Relaxed surfaces of PtPaSe (P4/nmm)

Miller indices refer to the conventional cell with roughly a = 4.0 Å, c = 8.1 Å. A slab's termination, or an adsorbate's site, needn't be the most stable one. Unless it was free, the lattice is the bulk crystal's, which may come from another functional.

A (001) slab (4 Pa, 4 Pt and 4 Se atoms, net moment 3.1 μB), relaxed in r2SCAN+rVV10:
12
Lattice="3.9264 0 0 0 3.9264 0 0 0 30.0919" pbc="T T F"
Se 2.945 2.945 7.643
Pa 0.982 0.982 8.785
Pt 2.945 0.982 10.874
Pt 0.982 2.945 10.874
Pa 2.945 2.945 12.999
Se 0.982 0.982 14
Se 2.945 2.945 16.092
Pa 0.982 0.982 17.093
Pt 2.945 0.982 19.218
Pt 0.982 2.945 19.218
Pa 2.945 2.945 21.307
Se 0.982 0.982 22.449
